Relaxed point defects in GdInO3 (P63cm)

Each is one defect in a periodic cell, named by the atoms that it adds and removes. Nearby atoms may have rearranged, and its site needn't be the most stable one. Unless it was free, the lattice is the bulk crystal's, which may come from another functional.

One interstitial Ar atom (ArGd18In18O54, net moment 42 μB), relaxed in r2SCAN with the lattice free:
91
Lattice="-9.5592 -5.519 0 9.5961 -5.5829 -0.0133 -0.0086 0.0149 12.3468" pbc="T T T"
Gd 3.229 -9.256 0.423
Gd 6.403 -7.424 0.423
Gd 0.017 -3.713 0.407
Gd 3.209 -1.87 0.407
Gd 0.031 -7.335 0.453
Gd 6.338 -3.693 0.453
O -0.951 -9.389 1.18
O -4.166 -7.256 1.225
O 2.214 -7.249 1.212
O -7.602 -5.553 1.217
O -1.191 -5.538 1.225
O 5.172 -5.541 1.212
O 2.234 -3.869 1.2
O -0.948 -1.712 1.217
O -4.175 -3.805 1.253
O 3.202 -9.255 3.003
O -3.164 -9.225 2.973
O 0.013 -7.39 2.973
O 6.415 -7.399 3.003
O 0.013 -3.69 2.994
O 3.19 -1.855 2.994
In -1.034 -9.246 3.292
In -4.239 -7.377 3.314
In 2.144 -7.406 3.309
In 5.343 -5.559 3.309
In -7.433 -5.532 3.314
In -1.05 -5.536 3.314
In -4.255 -3.666 3.324
In 2.145 -3.713 3.294
In -1.051 -1.847 3.314
O 0.031 -11.091 3.646
O 3.213 -5.563 3.655
O -3.186 -5.519 3.665
O -1.118 -9.1 5.377
O 2.056 -7.557 5.381
O -4.31 -7.542 5.38
O -0.871 -5.557 5.38
O 5.518 -5.558 5.381
O -7.264 -5.528 5.386
O 2.059 -3.564 5.364
O -4.335 -3.528 5.391
O -1.138 -1.992 5.386
Gd 3.209 -5.556 6.129
Gd -3.181 -5.527 6.131
Gd 0.006 -0.009 6.142
Gd 0.026 -7.397 6.582
Gd -6.364 -3.677 6.563
Gd 0.02 -3.705 6.564
Gd 6.394 -3.72 6.582
Gd 3.2 -1.869 6.564
Gd -3.192 -1.845 6.563
O -2.205 -7.218 7.348
O 1.02 -9.401 7.355
O 4.187 -7.251 7.358
O 7.633 -5.584 7.355
O -5.149 -5.547 7.355
O 1.256 -5.54 7.36
O 4.171 -3.857 7.36
O -2.179 -3.833 7.355
O 1.003 -1.735 7.352
O -3.17 -9.224 9.109
O 0.015 -7.385 9.109
O -6.313 -3.676 9.089
O -3.218 -1.889 9.089
O 0.02 -3.726 9.168
O 3.218 -1.88 9.168
In 1.193 -9.283 9.422
In -2.189 -7.244 9.421
In 7.444 -5.674 9.422
In 4.277 -7.406 9.466
In 1.08 -5.573 9.463
In -5.334 -5.528 9.466
In -2.104 -3.663 9.466
In 4.288 -3.721 9.463
In 1.101 -1.905 9.463
O 3.211 -5.56 9.832
O -3.238 -5.428 9.774
O 0.064 -0.11 9.77
Ar -1.062 -9.196 10.843
O 1.393 -9.104 11.494
O 7.189 -5.757 11.494
O 4.363 -7.555 11.553
O -2.198 -7.23 11.557
O 0.907 -5.553 11.558
O -5.495 -5.517 11.56
O 4.357 -3.561 11.558
O -2.033 -3.517 11.56
O 1.166 -2.018 11.573
Gd 3.209 -5.556 12.296
Gd -3.228 -5.446 12.314
Gd 0.051 -0.088 12.337
